Relaxed structures: InP/Hg0.25Cd0.75S on InP(110)

Each layer is strained to the substrate's lattice, and an alloy is one quasirandom cell.

A superlattice of the two layers (Cd24Hg8In32P32S32), relaxed in r2SCAN:
128
Lattice="8.3226 0 0 0 11.77 0 0 0 33.2218" pbc="T T T"
P 2.081 4.482 1.023
P 6.242 4.482 1.024
P 2.081 10.368 1.027
P 6.242 10.368 1.024
In 0 0.029 1.103
In 4.162 0.028 1.103
In 0 5.913 1.102
In 4.162 5.913 1.102
P 0 1.587 3.11
P 4.161 1.587 3.111
In 2.081 3.062 3.12
In 6.242 3.061 3.121
P 0 7.471 3.111
P 4.161 7.471 3.111
In 2.081 8.945 3.122
In 6.242 8.945 3.12
In 0 0.111 5.191
In 4.161 0.112 5.194
P 2.081 4.525 5.206
P 6.242 4.525 5.206
In 0 5.997 5.194
In 4.161 5.997 5.193
P 2.081 10.41 5.207
P 6.242 10.409 5.206
P 0 1.585 7.27
P 4.161 1.583 7.275
In 2.081 3.055 7.284
In 6.241 3.055 7.284
P 0 7.469 7.275
P 4.161 7.469 7.274
In 2.08 8.94 7.285
In 6.242 8.94 7.285
In 0 0.112 9.346
In 4.161 0.111 9.354
P 2.08 4.527 9.364
P 6.241 4.527 9.364
In -0.001 5.998 9.355
In 4.161 5.997 9.353
P 2.08 10.411 9.366
P 6.242 10.411 9.366
P -0.001 1.585 11.422
P 4.161 1.581 11.435
In 2.082 3.055 11.444
In 6.239 3.055 11.444
P -0.001 7.467 11.436
P 4.161 7.47 11.43
In 2.08 8.94 11.448
In 6.241 8.94 11.449
In 0 0.098 13.488
In 4.16 0.119 13.523
P 2.083 4.534 13.525
P 6.238 4.535 13.524
In -0.001 6.007 13.526
In 4.16 6.014 13.519
P 2.084 10.408 13.537
P 6.237 10.408 13.538
P 8.322 1.597 15.539
In 2.112 2.994 15.547
In 6.21 2.994 15.545
P 4.161 1.526 15.632
P -0.001 7.424 15.623
P 4.16 7.423 15.623
In 2.079 8.857 15.558
In 6.242 8.856 15.558
Hg 8.318 0.087 17.462
Cd 0.001 5.872 17.614
Cd 4.161 5.878 17.62
Cd 4.162 11.734 17.62
S 2.082 4.354 17.684
S 6.241 4.352 17.682
S 2.07 10.237 17.681
S 6.248 10.226 17.69
S 4.161 1.328 19.773
S 8.322 1.317 19.762
Hg 2.071 2.802 19.767
Hg 6.25 2.804 19.766
S 4.183 7.234 19.774
S 8.305 7.225 19.774
Hg 2.078 8.695 19.751
Cd 6.25 8.717 19.75
S 2.082 4.312 21.838
S 6.241 4.31 21.839
Cd 0 5.764 21.846
Cd 4.161 5.767 21.841
S 2.083 10.188 21.839
S 6.24 10.179 21.826
Cd 8.32 11.634 21.837
Cd 4.164 11.643 21.85
S 0 1.368 23.885
S 4.162 1.359 23.909
Cd 2.083 2.818 23.896
Cd 6.239 2.818 23.896
S 4.162 7.242 23.909
S 8.321 7.244 23.91
Cd 2.08 8.696 23.893
Cd 6.242 8.702 23.891
S 2.082 4.315 25.949
S 6.243 4.313 25.949
Cd 0.001 5.771 25.98
Cd 4.162 5.771 25.98
S 2.096 10.182 25.952
S 6.223 10.17 25.964
Hg 8.318 11.647 25.968
Cd 4.164 11.658 25.977
Hg 2.083 2.836 28.034
Hg 6.24 2.838 28.035
Hg 2.085 8.704 28.038
Cd 6.246 8.713 28.037
S 0 1.346 28.066
S 4.162 1.338 28.057
S 4.182 7.227 28.059
S 8.309 7.231 28.056
S 2.081 4.315 30.123
S 6.243 4.312 30.126
Cd 0.001 5.765 30.127
Cd 4.162 5.764 30.13
S 2.082 10.193 30.121
S 6.242 10.183 30.102
Cd 4.166 11.642 30.129
Cd 8.32 11.639 30.128
S 0.001 1.401 32.185
S 4.162 1.402 32.185
S 0 7.291 32.188
S 4.162 7.292 32.189
Cd 2.081 2.923 32.259
Cd 6.244 2.923 32.262
Cd 2.081 8.811 32.264
Cd 6.242 8.816 32.257
